Relaxed crystal structures

Ag3Cl2F2 (P-1), relaxed in r2SCAN:
{"group": "P-1", "cell": {"a": 3.671, "b": 6.401, "c": 6.38, "alpha": 115.52, "beta": 102.95, "gamma": 90.31}, "sites": [["Ag", "1a", 0, 0, 0], ["Ag", "2i", 0.2302, 0.6997, 0.4078], ["Cl", "2i", 0.3548, 0.1899, 0.8175], ["F", "2i", 0.187, 0.3047, 0.3552]]}

KClF (I4/mmm), relaxed in r2SCAN:
{"group": "I4/mmm", "cell": {"a": 3.765, "c": 18.482}, "sites": [["K", "4e", 0, 0, 0.3282], ["Cl", "4e", 0, 0, 0.0563], ["F", "4e", 0, 0, 0.1869]]}

SbClF2 (Ama2), relaxed in r2SCAN:
{"group": "Ama2", "cell": {"a": 7.207, "b": 11.099, "c": 4.372}, "sites": [["Sb", "4b", 0.25, 0.2409, 0], ["Cl", "4b", 0.25, 0.4311, 0.2402], ["F", "8c", 0.4341, 0.1817, 0.298]]}

TiCl3F (I41/a), relaxed in r2SCAN:
{"group": "I4_1/a", "origin": 1, "cell": {"a": 15.28, "c": 8.558}, "sites": [["Ti", "16f", 0.0304, 0.1772, 0.9474], ["Cl", "16f", 0.1385, 0.2637, 0.8884], ["Cl", "16f", 0.9913, 0.1475, 0.7079], ["Cl", "16f", 0.0654, 0.2064, 0.2454], ["F", "16f", 0.9263, 0.0974, 0.0209]]}

TiCl2F2 (I41/a), relaxed in r2SCAN:
{"group": "I4_1/a", "origin": 1, "cell": {"a": 10.673, "c": 15.728}, "sites": [["Ti", "16f", 0.9743, 0.2503, 0.0236], ["Cl", "16f", 0.0736, 0.339, 0.9184], ["Cl", "16f", 0.8699, 0.1914, 0.7756], ["F", "16f", 0.934, 0.1647, 0.1388], ["F", "16f", 0.8864, 0.1156, 0.9731]]}

SnCl2F2 (I41/a), relaxed in r2SCAN:
{"group": "I4_1/a", "origin": 1, "cell": {"a": 11.182, "c": 16.097}, "sites": [["Sn", "16f", 0.9709, 0.2481, 0.0214], ["Cl", "16f", 0.076, 0.3327, 0.9141], ["Cl", "16f", 0.8643, 0.1987, 0.7773], ["F", "16f", 0.9327, 0.1658, 0.1346], ["F", "16f", 0.884, 0.1041, 0.9695]]}

TiClF3 (I41/a), relaxed in r2SCAN:
{"group": "I4_1/a", "origin": 1, "cell": {"a": 10.355, "c": 15.661}, "sites": [["Ti", "16f", 0.9728, 0.2557, 0.0239], ["F", "16f", 0.0608, 0.3194, 0.9393], ["Cl", "16f", 0.8862, 0.1922, 0.7738], ["F", "16f", 0.9284, 0.1634, 0.1374], ["F", "16f", 0.885, 0.119, 0.9713]]}

TiClF3 (I41/a), relaxed in r2SCAN:
{"group": "I4_1/a", "origin": 1, "cell": {"a": 12.499, "c": 9.013}, "sites": [["Ti", "16f", 0.1538, 0.1137, 0.1083], ["Cl", "16f", 0.2929, 0.0898, 0.2508], ["F", "16f", 0.0513, 0.0857, 0.2325], ["F", "16f", 0.1489, 0.2636, 0.1704], ["F", "16f", 0.0288, 0.1512, 0.9671]]}

Ti2ClF7 (C2/c), relaxed in r2SCAN:
{"group": "I2/a", "cell": {"a": 10.245, "b": 16.046, "c": 9.702, "beta": 90.98}, "sites": [["Ti", "8f", 0.008, 0.9013, 0.9706], ["Ti", "8f", 0.781, 0.8468, 0.2687], ["Cl", "8f", 0.1237, 0.9038, 0.7847], ["F", "8f", 0.0816, 0.8185, 0.0567], ["F", "8f", 0.9055, 0.0112, 0.9308], ["F", "8f", 0.8619, 0.8503, 0.8862], ["F", "8f", 0.7001, 0.9295, 0.3456], ["F", "8f", 0.9093, 0.8315, 0.3857], ["F", "8f", 0.8261, 0.7403, 0.1598], ["F", "8f", 0.8802, 0.9031, 0.1379]]}

Ti2ClF7 (C2/c), relaxed in r2SCAN:
{"group": "I2/a", "cell": {"a": 12.75, "b": 8.223, "c": 12.216, "beta": 94.01}, "sites": [["Ti", "8f", 0.8649, 1.024, 0.1648], ["Ti", "8f", 0.6172, 0.7748, 0.1103], ["Cl", "8f", 0.8724, 0.163, 0.3169], ["F", "8f", 0.832, 0.1808, 0.0737], ["F", "8f", 0.0137, 0.0502, 0.1475], ["F", "8f", 0.8725, 0.8794, 0.0277], ["F", "8f", 0.5169, 0.6502, 0.0557], ["F", "8f", 0.7271, 0.6506, 0.1018], ["F", "8f", 0.6018, 0.692, 0.2566], ["F", "8f", 0.7231, 0.9492, 0.1672]]}

Sn2Cl3F5 (C2/c), relaxed in r2SCAN:
{"group": "I2/a", "cell": {"a": 10.917, "b": 15.945, "c": 11.42, "beta": 90.86}, "sites": [["Sn", "8f", 1.0015, 0.8962, 0.9686], ["Sn", "8f", 0.7807, 0.8532, 0.2397], ["Cl", "8f", 0.0896, 0.7879, 0.0715], ["Cl", "8f", 0.1124, 0.9051, 0.7997], ["Cl", "8f", 0.9433, 0.8594, 0.3675], ["F", "8f", 0.9113, 0.009, 0.9351], ["F", "8f", 0.8534, 0.838, 0.8901], ["F", "8f", 0.6839, 0.9459, 0.2848], ["F", "8f", 0.8236, 0.7355, 0.1725], ["F", "8f", 0.8695, 0.9037, 0.1011]]}

SnClF3 (I41/a), relaxed in r2SCAN:
{"group": "I4_1/a", "origin": 1, "cell": {"a": 13.06, "c": 8.904}, "sites": [["Sn", "16f", 0.1475, 0.115, 0.1115], ["Cl", "16f", 0.2891, 0.0991, 0.2605], ["F", "16f", 0.0303, 0.0971, 0.234], ["F", "16f", 0.1413, 0.2711, 0.1666], ["F", "16f", 0.0363, 0.1465, 0.9535]]}

Be2Cl3F (I41/acd), relaxed in PBEsol:
{"group": "I4_1/acd", "origin": 2, "cell": {"a": 11.527, "c": 16.361}, "sites": [["Be", "32g", 0.3589, 0.2637, 0.0544], ["Cl", "16d", 0, 0.25, 0.0191], ["Cl", "32g", 0.3418, 0.1203, 0.1252], ["F", "16e", 0.9752, 0, 0.25]]}

SnClF3 (I41/a), relaxed in r2SCAN:
{"group": "I4_1/a", "origin": 1, "cell": {"a": 10.55, "c": 16.575}, "sites": [["Sn", "16f", 0.9713, 0.2545, 0.0254], ["F", "16f", 0.0755, 0.3131, 0.9403], ["Cl", "16f", 0.8904, 0.1967, 0.7745], ["F", "16f", 0.9229, 0.1634, 0.1326], ["F", "16f", 0.886, 0.1099, 0.9646]]}
